Relaxed point defects in SrMoO4 (I41/a)

Each is one defect in a periodic cell, named by the atoms that it adds and removes. Nearby atoms may have rearranged, and its site needn't be the most stable one. Unless it was free, the lattice is the bulk crystal's, which may come from another functional.

One interstitial H atom (HMo4O16Sr4, net moment 1 μB), relaxed in r2SCAN+U with the lattice free:
25
Lattice="-5.318 -0.0396 -0.0259 -5.3576 -5.5808 0.0055 -10.6572 -11.2323 12.0233" pbc="T T T"
O -6.633 -3.365 0.533
O -9.493 -4.973 0.568
Sr -8.044 -6.911 1.532
Mo -5.392 -4.093 1.558
O -4.581 -2.801 2.441
O -6.262 -5.238 2.655
O -12.557 -8.308 3.514
O -8.807 -5.583 3.512
Mo -7.744 -4.285 4.194
Sr -10.601 -6.992 4.574
H -10.105 -9.661 5.034
O -11.839 -10.502 5.405
O -9.334 -9.155 5.361
O -12.028 -7.794 6.608
O -9.226 -6.307 6.624
Mo -13.329 -12.61 7.637
Sr -10.681 -9.827 7.572
O -12.577 -11.3 8.589
O -8.741 -8.347 8.557
O -16.777 -13.904 9.585
O -15.243 -11.333 9.579
Sr -18.701 -15.407 10.548
Mo -16.015 -12.612 10.538
O -14.76 -13.373 11.534
O -11.948 -11.8 11.561
